Relaxed structures from a DFT study of these cases:
- tetrakis(tert-butoxo)hafnium adsorbed on a full inhibitor layer of aniline (bound by aniline + OH* → C6H6N* + H2O; 4.2 per nm²) on amorphous HfO2 with 6.7 OH per nm²
- the reaction O-H* + Hf(OtBu)4 → O-Hf(OtBu)3* + tBuOH (Hf(OtBu)4 = tetrakis(tert-butoxo)hafnium) at a full inhibitor layer of aniline (bound by aniline + OH* → C6H6N* + H2O; 4.2 per nm²) on amorphous HfO2 with 6.7 OH per nm²
- the reaction [C6H5N]H* + Hf(OtBu)4 → [C6H5N]Hf(OtBu)3* + tBuOH (Hf(OtBu)4 = tetrakis(tert-butoxo)hafnium) at a full inhibitor layer of aniline (bound by aniline + OH* → C6H6N* + H2O; 4.2 per nm²) on amorphous HfO2 with 6.7 OH per nm²
- tetrakis(tert-butoxo)hafnium adsorbed on a full inhibitor layer of aniline (bound by aniline + OH* → C6H6N* + H2O; 4.2 per nm²), less one molecule per cell, on amorphous HfO2 with 6.7 OH per nm²
- the reaction O-H* + Hf(OtBu)4 → O-Hf(OtBu)3* + tBuOH (Hf(OtBu)4 = tetrakis(tert-butoxo)hafnium) at a full inhibitor layer of aniline (bound by aniline + OH* → C6H6N* + H2O; 4.2 per nm²), less one molecule per cell, on amorphous HfO2 with 6.7 OH per nm²
- the reaction [C6H6N]* + Hf(OtBu)4 → OtBu* + [C6H6N]Hf(OtBu)3 (Hf(OtBu)4 = tetrakis(tert-butoxo)hafnium) at a full inhibitor layer of aniline (bound by aniline + OH* → C6H6N* + H2O; 4.2 per nm²), less one molecule per cell, on amorphous HfO2 with 6.7 OH per nm²

They can include metastable forms and reference structures, such as a clean host or a free molecule. Learned potentials proposed many of the starting structures, and made any amorphous part.

A slab (C46H75Hf29N5O62), relaxed in r2SCAN+rVV10 with the first 49 atoms held:
217
Lattice="11.0452 0 0 -0.3012 10.8186 0 0 0 37.5" pbc="T T F"
H 3.936 6.808 6
O 4.147 7.473 6.655
H 0.503 1.544 7.021
H 2.618 3.776 7.005
O 1.034 0.885 7.479
O 1.971 3.436 7.627
H 6.892 8.544 7.691
O 1.544 9.102 7.87
O 9.528 8.735 8.066
Hf 3.057 7.979 8.209
H 4.377 10.627 8.22
O 2.018 6.307 8.3
O 4.565 9.685 8.312
O 6.901 8.257 8.61
Hf -0.088 9.996 8.559
O 10.165 4.413 8.75
Hf 2.333 1.742 8.914
O 4.261 1.958 8.916
Hf 1.026 4.792 8.981
H 6.879 6.044 8.958
O 9.872 0.572 9.287
O 6.962 5.309 9.578
O 7.571 2.533 9.751
Hf 8.725 8.243 9.782
O 1.72 0.124 9.932
Hf 5.617 9.168 10.042
O 1.548 3.061 10.13
Hf 8.717 4.309 10.109
O 3.958 7.954 10.117
Hf 5.618 2.347 10.356
O 9.403 6.454 10.39
O 10.53 9.066 10.431
O 5.564 0.263 10.567
Hf 8.797 1.012 10.78
O 7.66 9.826 10.836
O 0.983 5.385 10.872
O 5.046 4.194 10.951
O 6.887 7.56 10.973
O 9.74 2.813 11.216
Hf 6.206 5.764 11.69
O 1.466 8.172 11.661
Hf 0.733 10.249 11.7
Hf -0.152 6.857 11.828
Hf 0.517 3.438 11.92
O 7.726 4.499 11.956
O 4.279 2.079 12.061
O 6.846 1.814 12.203
Hf 3.387 7.977 12.179
O 5.192 9.052 12.168
O 9.96 0.185 12.255
O 0.994 1.503 12.366
O 4.13 6.141 12.362
O 10.305 5.05 12.627
O 2.791 10.163 12.587
Hf 5.172 0.33 12.669
Hf 4.002 3.95 12.743
O 9.384 8.095 12.772
Hf 7.347 8.703 12.77
O 2.036 4.097 13.207
O 5.774 4.393 13.504
O 6.73 6.896 13.452
Hf 7.405 3.179 13.599
O 6.647 10.469 13.568
O 0.416 9.896 13.726
O 0.409 6.91 13.943
Hf 10.705 1.056 13.983
O 8.775 1.727 14.307
O -0.075 3.119 14.288
O 3.001 8.083 14.348
O 4.368 0.297 14.546
O 3.854 3.002 14.617
Hf 10.323 5.125 14.593
Hf 10.052 8.599 14.72
Hf 2.249 10.165 14.726
O 8.353 4.666 14.785
O 7.909 8.743 14.848
O 6.385 2.05 14.995
O 1.558 1.172 15.056
Hf 7.83 0.173 15.233
Hf 1.932 3.194 15.159
H 5.53 4.904 15.198
Hf 7.397 6.53 15.342
O 9.575 10.541 15.362
Hf 1.792 7.014 15.5
O 9.496 6.789 15.591
O 1.067 5.038 15.67
O 0.862 8.664 15.917
Hf 4.704 1.741 16.02
O 5.793 5.432 15.974
H 7.481 3.266 16.44
O 6.332 0.236 16.656
N 3.096 10.673 16.785
O 2.993 3.065 16.947
H 3.929 10.119 16.989
H 0.811 0.439 17.108
H 9.793 3.698 17.137
N 6.851 7.421 17.191
H 9.198 8.625 17.179
N 3.007 6.244 17.391
C 7.736 3.215 17.482
H 3.834 6.841 17.472
H 6.082 10.534 17.478
H 6.012 6.982 17.554
H 0.642 5.132 17.841
C 8.456 9.109 17.799
C 9.036 3.482 17.889
C 7.198 8.502 17.935
C 2.762 0.228 17.978
C 1.417 0.599 17.989
N 5.395 2.702 18.015
C 1.972 6.78 18.22
C 0.745 6.102 18.306
C 6.742 2.914 18.414
Hf 3.815 4.327 18.393
H 9.832 10.571 18.467
H 6.35 5.225 18.586
C 8.834 10.181 18.588
H 4.982 2.072 18.714
H 9.743 6.196 18.911
C 10.704 6.698 18.932
C 2.108 8.002 18.888
H 3.059 8.521 18.857
C 6.321 9.076 18.886
N 5.47 5.438 19.045
H 5.345 8.624 19.032
C 0.872 1.195 19.114
H 10.885 1.519 19.096
C 3.496 0.344 19.168
C 9.38 3.461 19.234
H 4.222 10.81 19.188
H 10.393 3.673 19.554
C -0.202 7.93 19.552
C 1.038 8.561 19.562
C 7.99 10.686 19.567
C 6.725 10.119 19.704
C 7.088 2.91 19.765
H 9.985 8.4 20.013
H 1.165 9.509 20.071
H 8.61 0.68 20.202
C 8.391 3.165 20.164
O 3.122 4.22 20.193
H 7.825 5.948 20.161
C 5.693 6.211 20.159
C 2.938 0.925 20.296
C 1.626 1.387 20.26
H 6.305 2.747 20.5
H 3.619 6.716 20.461
H 6.043 10.483 20.463
C 6.995 6.455 20.642
C 4.631 6.86 20.819
H 1.207 1.896 21.114
H 10.002 5.586 21.099
H 3.54 1.047 21.189
H 8.643 3.133 21.215
H 1.281 5.943 21.159
C 7.218 7.35 21.674
H 6.874 1.273 21.786
C 4.87 7.782 21.825
H 10.754 7.896 21.897
H 8.234 7.54 21.999
H 10.395 4.169 22.089
C 10.134 5.228 22.12
O 1.446 5.733 22.091
H 7.133 3.858 22.228
H 4.024 8.311 22.25
Hf 3.211 4.09 22.302
C 6.162 8.04 22.266
O 4.766 2.911 22.406
H 1.72 0.121 22.525
H 10.689 1.534 22.538
H 5.572 0.431 22.645
H 9.181 5.34 22.639
C 6.38 1.16 22.749
C 0.186 5.991 22.832
C -0.07 7.489 22.879
O 1.899 2.852 23.025
H 6.348 8.769 23.045
C 6.901 3.571 23.249
C 5.827 2.488 23.26
H 0.798 8.012 23.281
C 2.015 0.475 23.512
H 3.102 0.57 23.534
H 7.112 0.759 23.455
H 10.124 7.686 23.535
C 10.897 1.728 23.593
H 7.814 3.228 23.745
C 1.358 1.815 23.847
H 6.539 4.461 23.754
O 3.711 5.206 23.826
H 10.402 2.656 23.882
H 10.463 0.913 24.177
H 0.781 4.466 24.22
C 0.358 5.465 24.239
H 1.42 10.542 24.248
H 2.444 7.368 24.332
H 4.085 8.003 24.309
H 5.966 6.445 24.405
H 4.64 1.425 24.732
C 5.314 2.282 24.682
H 10.423 5.427 24.719
H 0.997 6.115 24.828
C 3.391 7.376 24.865
H 4.781 3.171 25.012
C 3.949 5.954 25.012
C 1.611 2.136 25.32
C 5.448 6.069 25.289
H 6.147 2.099 25.364
H 2.678 2.233 25.51
H 1.123 3.064 25.617
H 5.875 5.11 25.582
H 3.239 7.83 25.847
H 1.219 1.333 25.948
H 2.218 5.179 26.098
H 5.612 6.773 26.109
C 3.297 5.253 26.208
H 3.694 4.245 26.327
H 3.511 5.809 27.123

A slab (C42H65Hf29N5O61), relaxed in r2SCAN+rVV10 with the first 49 atoms held:
202
Lattice="11.0452 0 0 -0.3012 10.8186 0 0 0 37.5" pbc="T T F"
H 3.936 6.808 6
O 4.147 7.473 6.655
H 0.503 1.544 7.021
H 2.618 3.776 7.005
O 1.034 0.885 7.479
O 1.971 3.436 7.627
H 6.892 8.544 7.691
O 1.544 9.102 7.87
O 9.528 8.735 8.066
Hf 3.057 7.979 8.209
H 4.377 10.627 8.22
O 2.018 6.307 8.3
O 4.565 9.685 8.312
O 6.901 8.257 8.61
Hf -0.088 9.996 8.559
O 10.165 4.413 8.75
Hf 2.333 1.742 8.914
O 4.261 1.958 8.916
Hf 1.026 4.792 8.981
H 6.879 6.044 8.958
O 9.872 0.572 9.287
O 6.962 5.309 9.578
O 7.571 2.533 9.751
Hf 8.725 8.243 9.782
O 1.72 0.124 9.932
Hf 5.617 9.168 10.042
O 1.548 3.061 10.13
Hf 8.717 4.309 10.109
O 3.958 7.954 10.117
Hf 5.618 2.347 10.356
O 9.403 6.454 10.39
O 10.53 9.066 10.431
O 5.564 0.263 10.567
Hf 8.797 1.012 10.78
O 7.66 9.826 10.836
O 0.983 5.385 10.872
O 5.046 4.194 10.951
O 6.887 7.56 10.973
O 9.74 2.813 11.216
Hf 6.206 5.764 11.69
O 1.466 8.172 11.661
Hf 0.733 10.249 11.7
Hf -0.152 6.857 11.828
Hf 0.517 3.438 11.92
O 7.726 4.499 11.956
O 4.279 2.079 12.061
O 6.846 1.814 12.203
Hf 3.387 7.977 12.179
O 5.192 9.052 12.168
O 9.973 0.185 12.248
O 1.004 1.507 12.369
O 4.137 6.144 12.361
O 10.301 5.046 12.628
O 2.789 10.168 12.587
Hf 5.174 0.327 12.661
Hf 4.008 3.95 12.74
O 9.382 8.101 12.771
Hf 7.349 8.7 12.772
O 2.042 4.114 13.205
O 5.776 4.396 13.517
O 6.728 6.894 13.466
O 6.655 10.471 13.549
Hf 7.41 3.18 13.604
O 0.417 9.898 13.73
O 0.39 6.907 13.936
Hf 10.714 1.054 13.983
O 8.789 1.731 14.277
O -0.066 3.118 14.278
O 2.992 8.089 14.334
O 4.391 0.268 14.545
O 3.863 2.964 14.574
Hf 10.318 5.119 14.597
Hf 10.045 8.605 14.725
Hf 2.256 10.164 14.729
O 8.348 4.652 14.818
O 7.915 8.753 14.849
O 6.421 2.039 15.019
O 1.566 1.172 15.059
Hf 1.941 3.194 15.132
Hf 7.837 0.179 15.214
H 5.533 4.88 15.227
Hf 7.392 6.527 15.36
O 9.573 10.548 15.373
Hf 1.781 7.016 15.481
O 9.477 6.787 15.582
O 1.054 5.035 15.681
O 0.857 8.664 15.92
Hf 4.716 1.727 16
O 5.778 5.383 16.028
H 7.657 3.219 16.624
O 6.39 0.18 16.673
N 3.139 10.684 16.793
O 3.058 3.072 16.876
H 3.978 10.131 16.973
H 0.869 0.43 17.142
N 3.107 6.309 17.212
H 3.922 6.927 17.222
N 6.857 7.47 17.169
H 9.334 8.431 17.335
H 6.007 7.058 17.539
H 6.176 10.484 17.494
H 9.898 3.558 17.597
C 7.805 3.098 17.687
C 2.826 0.227 18.003
C 1.476 0.583 18.023
N 5.409 2.658 17.966
H 0.89 5.043 17.978
C 7.295 8.452 18.013
C 8.616 8.925 17.978
C 9.061 3.309 18.247
Hf 3.986 4.43 18.153
C 2.153 6.776 18.184
H 6.429 5.284 18.308
C 1.005 6.012 18.445
C 6.713 2.782 18.501
H 4.863 2.114 18.647
H 3.21 8.578 18.664
C 2.316 7.994 18.844
H 10.095 10.183 18.828
N 5.629 5.472 18.909
C 9.057 9.887 18.871
C 6.44 9.018 18.989
H 10.928 1.442 19.149
H 5.429 8.631 19.076
C 3.567 0.332 19.191
C 0.923 1.143 19.159
H 4.3 10.813 19.204
C 0.029 6.493 19.306
H 10.191 5.894 19.488
C 9.255 3.213 19.62
H 8.142 5.673 19.617
C 1.329 8.472 19.687
C 8.215 10.416 19.84
C 6.917 2.679 19.879
O 3.176 4.224 19.883
C 0.175 7.733 19.91
C 6.9 9.962 19.896
H 10.23 3.401 20.058
C 6.087 6.04 20.077
H 1.455 9.44 20.155
C 2.994 0.866 20.338
C 1.675 1.304 20.312
C 7.466 6.11 20.343
C 8.17 2.892 20.428
H 8.877 0.337 20.541
H 6.063 2.49 20.523
H 10.432 8.132 20.536
H 6.227 10.337 20.661
H 4.152 6.667 20.795
C 5.215 6.618 21.012
H 3.582 0.947 21.249
H 1.24 1.777 21.174
H 8.299 2.824 21.5
C 7.95 6.728 21.48
H 9.019 6.755 21.658
Hf 2.999 4.311 21.89
H 10.407 1.909 22.145
C 5.711 7.232 22.155
H 1.981 8.605 22.156
H 6.454 1.658 22.443
C 7.076 7.302 22.4
O 2.605 6.087 22.54
H 0.101 7.002 22.456
O 1.569 3.304 22.71
O 4.549 3.532 22.706
H 7.04 4.204 22.661
H 1.392 0.567 22.822
H 5.012 7.666 22.858
H 10.013 3.416 22.99
C 10.435 2.415 23.111
C 2.268 8.383 23.183
H 7.454 7.79 23.291
H 3.326 8.615 23.305
H 5.066 1.039 23.355
C 5.929 1.707 23.398
C 0.468 6.682 23.431
H 0.245 5.622 23.544
C 1.973 6.921 23.506
C 0.821 2.514 23.632
C 5.479 3.134 23.704
C 6.653 4.104 23.675
C 1.452 1.127 23.754
H 9.806 1.854 23.806
H 1.7 9.034 23.851
H 2.503 1.214 24.036
H 6.331 5.094 23.997
H 6.605 1.344 24.175
H -0.062 7.242 24.205
H 7.455 3.763 24.334
H 0.937 0.551 24.526
C 2.528 6.57 24.883
H 3.612 6.703 24.889
C 0.828 3.182 25.004
H 0.358 4.164 24.967
H 3.973 2.464 25.109
C 4.795 3.18 25.067
H 2.305 5.532 25.131
H 4.401 4.18 25.254
H 1.85 3.296 25.367
H 0.278 2.569 25.721
H 2.096 7.21 25.654
H 5.504 2.934 25.861

A slab (C42H65Hf29N5O61), relaxed in r2SCAN+rVV10 with the first 49 atoms held:
202
Lattice="11.0452 0 0 -0.3012 10.8186 0 0 0 37.5" pbc="T T F"
H 3.936 6.808 6
O 4.147 7.473 6.655
H 0.503 1.544 7.021
H 2.618 3.776 7.005
O 1.034 0.885 7.479
O 1.971 3.436 7.627
H 6.892 8.544 7.691
O 1.544 9.102 7.87
O 9.528 8.735 8.066
Hf 3.057 7.979 8.209
H 4.377 10.627 8.22
O 2.018 6.307 8.3
O 4.565 9.685 8.312
O 6.901 8.257 8.61
Hf -0.088 9.996 8.559
O 10.165 4.413 8.75
Hf 2.333 1.742 8.914
O 4.261 1.958 8.916
Hf 1.026 4.792 8.981
H 6.879 6.044 8.958
O 9.872 0.572 9.287
O 6.962 5.309 9.578
O 7.571 2.533 9.751
Hf 8.725 8.243 9.782
O 1.72 0.124 9.932
Hf 5.617 9.168 10.042
O 1.548 3.061 10.13
Hf 8.717 4.309 10.109
O 3.958 7.954 10.117
Hf 5.618 2.347 10.356
O 9.403 6.454 10.39
O 10.53 9.066 10.431
O 5.564 0.263 10.567
Hf 8.797 1.012 10.78
O 7.66 9.826 10.836
O 0.983 5.385 10.872
O 5.046 4.194 10.951
O 6.887 7.56 10.973
O 9.74 2.813 11.216
Hf 6.206 5.764 11.69
O 1.466 8.172 11.661
Hf 0.733 10.249 11.7
Hf -0.152 6.857 11.828
Hf 0.517 3.438 11.92
O 7.726 4.499 11.956
O 4.279 2.079 12.061
O 6.846 1.814 12.203
Hf 3.387 7.977 12.179
O 5.192 9.052 12.168
O 9.965 0.193 12.264
O 1.006 1.5 12.354
O 4.172 6.136 12.355
O 10.279 5.041 12.592
O 2.779 10.176 12.573
Hf 5.179 0.318 12.659
Hf 4.039 3.945 12.791
O 9.399 8.104 12.797
Hf 7.375 8.684 12.756
O 2.064 4.115 13.174
O 6.744 6.888 13.48
O 6.71 10.459 13.49
Hf 7.425 3.177 13.584
O 5.778 4.38 13.615
O 0.421 9.908 13.73
O 0.395 6.86 13.933
Hf 10.754 1.072 13.987
O -0.05 3.148 14.188
O 8.819 1.768 14.316
O 2.979 8.071 14.277
O 4.445 0.082 14.552
O 3.839 2.822 14.642
Hf 10.233 5.14 14.576
Hf 2.234 10.1 14.743
O 8.268 4.711 14.83
Hf 10.124 8.615 14.752
O 6.403 1.891 14.88
O 7.91 8.745 14.879
O 1.573 1.218 15.06
Hf 1.884 3.346 15.08
Hf 7.86 0.16 15.162
H 5.534 5.095 15.2
Hf 7.462 6.638 15.383
Hf 1.889 6.846 15.446
O 9.586 10.547 15.373
O 3.157 5.187 15.49
O 9.477 6.817 15.586
O 0.735 4.997 15.836
Hf 4.755 1.596 15.916
O 0.908 8.618 15.879
O 5.739 5.544 16.067
H 7.792 2.47 16.401
O 6.452 0.182 16.686
H 4.088 7.499 16.809
N 3.121 10.691 16.786
O 2.883 3.097 17.011
H 3.905 10.085 17.033
H 0.831 0.333 17.171
Hf 4.08 4.887 17.255
N 3.295 7.077 17.305
N 7.057 7.46 17.314
H 10.012 2.579 17.428
C 7.901 2.884 17.386
H 9.679 7.963 17.47
H 6.316 10.531 17.521
N 5.447 3.103 17.55
H 6.095 7.347 17.61
H 2.459 2.727 17.799
C 2.834 0.384 17.948
H 1.412 4.73 17.857
C 1.462 0.663 17.985
C 9.154 2.972 17.967
C 6.764 3.345 18.047
H 1.118 8.406 18.145
C 7.666 8.417 18.088
C 9.057 8.617 18.067
H 10.352 5.801 18.29
H 4.903 2.795 18.364
C 3.124 7.794 18.535
C 1.29 5.224 18.811
H 10.72 9.707 18.788
C 1.922 8.415 18.868
C 9.653 9.579 18.861
C 3.619 0.756 19.047
C 0.918 1.361 19.05
H 5.854 9.151 18.996
C 6.929 9.258 18.95
H 4.673 0.485 19.063
H 10.903 1.557 19.06
C 0.067 5.82 19.063
C 9.303 3.536 19.227
C 6.956 4.051 19.238
H 5.065 7.263 19.288
N 3.639 4.784 19.41
C 4.156 7.825 19.471
H 10.27 3.572 19.707
H 6.109 4.542 19.703
C 2.369 5.292 19.72
C 8.918 10.37 19.737
C 8.206 4.131 19.83
C 7.544 10.19 19.77
C 3.059 1.443 20.113
C 1.713 1.78 20.109
C 1.764 9.032 20.102
C 10.842 6.401 20.297
H 9.698 0.285 20.373
H 0.815 9.483 20.361
H 6.931 10.789 20.426
H 9.882 6.862 20.493
C 4.02 8.504 20.671
H 8.32 4.647 20.774
H 1.297 2.355 20.922
C 2.08 5.944 20.942
H 3.676 1.681 20.97
C 2.814 9.099 21.002
H 7.759 1.799 21.126
H 5.454 0.352 21.223
C 0.818 6.441 21.234
H 4.855 8.532 21.35
Hf 4.153 4.251 21.479
H 2.877 6.233 21.627
O 5.509 2.911 21.809
H 2.691 9.608 21.952
C 7.636 1.871 22.204
H 0.133 3.16 22.244
H 0.665 6.953 22.179
C 5.494 0.557 22.291
O 5.026 5.79 22.295
H 7.711 6.128 22.298
H 8.137 2.784 22.53
H 6.416 8.124 22.504
C 6.157 1.899 22.58
H 4.471 0.549 22.67
H 8.134 1.021 22.678
O 2.779 3.58 22.661
H 1.71 1.166 22.827
H 5.742 10.566 22.775
H 7.217 4.592 23.02
H 0.36 4.684 23.096
C 0.419 3.602 23.2
C 7.255 5.668 23.178
C 5.849 6.224 23.377
C 5.921 7.747 23.4
H 4.922 8.181 23.473
C 1.824 3.178 23.63
C 1.895 1.659 23.783
H 10.735 3.281 23.948
H 7.888 5.88 24.042
H 2.881 1.36 24.143
C 6.009 2.193 24.072
H 4.955 2.328 24.324
H 6.502 8.072 24.266
H 6.559 3.089 24.358
H 1.149 1.312 24.501
H 6.399 1.357 24.656
H 5.108 4.66 24.677
C 5.226 5.741 24.683
H 2.139 4.938 24.84
H 4.239 6.191 24.807
C 2.158 3.853 24.957
H 3.15 3.559 25.302
H 5.844 6.021 25.539
H 1.43 3.574 25.722

A slab (C40H70Hf29N4O63), relaxed in r2SCAN+rVV10 with the first 49 atoms held:
206
Lattice="11.0452 0 0 -0.3012 10.8186 0 0 0 35" pbc="T T F"
H 3.936 6.808 6
O 4.147 7.473 6.655
H 0.503 1.544 7.021
H 2.618 3.776 7.005
O 1.034 0.885 7.479
O 1.971 3.436 7.627
H 6.892 8.544 7.691
O 1.544 9.102 7.869
O 9.528 8.735 8.066
Hf 3.057 7.979 8.209
H 4.377 10.627 8.22
O 2.018 6.307 8.3
O 4.565 9.685 8.311
O 6.901 8.257 8.61
Hf -0.088 9.996 8.559
O 10.165 4.413 8.75
Hf 2.333 1.742 8.914
O 4.261 1.958 8.916
Hf 1.026 4.792 8.981
H 6.879 6.044 8.958
O 9.872 0.572 9.287
O 6.962 5.309 9.578
O 7.571 2.533 9.751
Hf 8.725 8.243 9.782
O 1.72 0.124 9.932
Hf 5.617 9.168 10.042
O 1.548 3.061 10.13
Hf 8.717 4.309 10.109
O 3.958 7.954 10.117
Hf 5.618 2.347 10.356
O 9.403 6.454 10.389
O 10.53 9.066 10.431
O 5.564 0.263 10.567
Hf 8.797 1.012 10.78
O 7.66 9.826 10.836
O 0.983 5.385 10.872
O 5.046 4.194 10.951
O 6.887 7.56 10.973
O 9.74 2.813 11.216
Hf 6.206 5.764 11.69
O 1.466 8.172 11.661
Hf 0.733 10.249 11.7
Hf -0.152 6.857 11.828
Hf 0.517 3.438 11.92
O 7.726 4.499 11.956
O 4.279 2.079 12.061
O 6.846 1.814 12.203
Hf 3.387 7.977 12.179
O 5.192 9.052 12.168
O 9.963 0.191 12.263
O 1.001 1.496 12.354
O 4.178 6.127 12.354
O 2.788 10.187 12.546
Hf 5.154 0.297 12.647
O 10.283 5.04 12.592
Hf 4.041 3.953 12.816
O 9.396 8.108 12.794
Hf 7.367 8.692 12.761
O 2.067 4.04 13.15
O 6.747 6.885 13.475
O 6.697 10.461 13.52
Hf 7.478 3.151 13.569
O 5.807 4.337 13.611
O 0.438 9.912 13.725
O 0.389 6.873 13.913
Hf 10.773 1.076 13.987
O -0.054 3.16 14.208
O 8.845 1.756 14.319
O 2.976 8.108 14.253
O 4.441 0.033 14.557
Hf 10.241 5.152 14.576
Hf 10.139 8.613 14.735
O 3.861 2.826 14.78
O 8.292 4.703 14.823
Hf 2.219 10.083 14.775
O 6.477 1.909 14.94
O 7.912 8.739 14.882
H 5.728 4.93 14.984
O 1.57 1.233 15.085
Hf 1.872 3.366 15.104
Hf 7.888 0.153 15.189
O 3.186 5.232 15.2
Hf 7.476 6.653 15.382
Hf 1.887 6.83 15.398
O 9.614 10.534 15.351
O 9.49 6.833 15.597
O 0.748 5.04 15.83
Hf 4.829 1.495 15.902
O 5.841 5.364 15.911
O 0.939 8.631 15.87
H 7.593 3.371 16.604
O 6.463 0.165 16.692
N 3.106 10.673 16.861
Hf 4.165 4.903 16.976
H 3.853 9.997 17.04
O 2.612 3.44 17.127
O 3.022 6.717 17.201
H 9.267 8.634 17.176
H 0.976 0.882 17.267
N 6.935 7.373 17.303
H 6.206 10.432 17.491
N 5.179 2.864 17.658
C 7.601 3.25 17.677
H 6.127 6.928 17.732
H 9.677 3.726 17.843
C 8.555 9.093 17.846
H 2.214 3.005 17.892
H 3.016 7.241 18.009
C 7.316 8.461 18.047
C 2.831 0.202 18.1
C 1.562 0.797 18.175
C 6.414 2.941 18.347
H 10.247 7.006 18.288
H 4.479 2.602 18.354
C 8.773 3.464 18.387
H 9.896 10.659 18.361
H 0.857 6.458 18.599
C 8.932 10.213 18.568
N 4.796 5.431 18.901
H 5.638 4.861 18.998
H 10.538 5.42 19.012
C -0.165 6.454 18.983
C 6.48 9.022 19.041
H 5.522 8.556 19.24
C 3.544 0.04 19.299
H 4.216 10.38 19.271
C 1.072 1.276 19.387
H 0.092 1.741 19.413
C 8.116 10.726 19.567
C 6.449 2.814 19.741
C 8.793 3.387 19.777
H 10.728 9.13 19.807
C 6.891 10.111 19.8
H 2.681 6.776 19.893
C 4.771 6.255 20.014
H 1.331 8.531 19.974
H 8.724 0.767 20.142
H 5.535 2.572 20.274
H 9.704 3.595 20.326
H 8.734 7.639 20.311
C 7.622 3.047 20.446
C 3.624 6.964 20.395
C 10.83 7.051 20.383
C 0.326 8.476 20.393
C 3.038 0.497 20.508
H 6.814 5.843 20.531
C 1.805 1.141 20.561
H 6.233 10.489 20.577
C 5.923 6.394 20.811
H 9.033 6.008 20.947
C 9.406 7.034 20.925
O 0.593 6.236 21.228
H 3.617 0.351 21.414
H 0.356 8.859 21.417
H 1.416 1.52 21.499
H 7.613 2.964 21.527
C 3.652 7.818 21.492
H 2.752 8.354 21.77
H 3.903 2.922 21.897
C 5.939 7.234 21.91
H 9.389 7.429 21.946
H 4.923 4.348 22.162
C 4.806 7.967 22.254
H 9.865 2.932 22.522
H 6.849 7.325 22.493
C 4.477 3.476 22.643
H 8.141 4.807 22.856
H 5.277 2.834 23.022
Hf 1.013 5.887 23.086
H 4.814 8.624 23.115
O 2.499 4.667 23.192
H 1.287 10.098 23.279
C 9.887 2.787 23.604
H 2.409 2.081 23.723
C 3.546 3.915 23.768
H 9.161 2.013 23.864
H 10.884 2.438 23.883
C 8.193 4.619 23.93
O 10.533 5.063 23.914
O 1.308 7.554 24.001
H 10.174 9.078 24.038
H 2.795 9.735 24.139
H 7.417 3.897 24.194
C 9.577 4.103 24.315
H 4.694 5.67 24.264
C 1.72 9.887 24.26
H 7.982 5.556 24.449
C 2.934 2.697 24.456
C 4.282 4.795 24.773
H 3.703 2.083 24.931
C 1.076 8.645 24.869
H 1.564 10.757 24.902
C 10.614 8.841 25.01
H 2.218 3.013 25.219
H 5.099 4.25 25.251
H 10.152 7.926 25.386
H 3.592 5.136 25.549
H 10.388 9.658 25.698
C 9.682 3.929 25.828
H 10.685 3.592 26.097
H 2.778 8.137 26.092
H 8.959 3.194 26.189
C 1.71 8.322 26.219
H 9.491 4.88 26.328
H 1.251 7.425 26.641
H 1.577 9.146 26.923
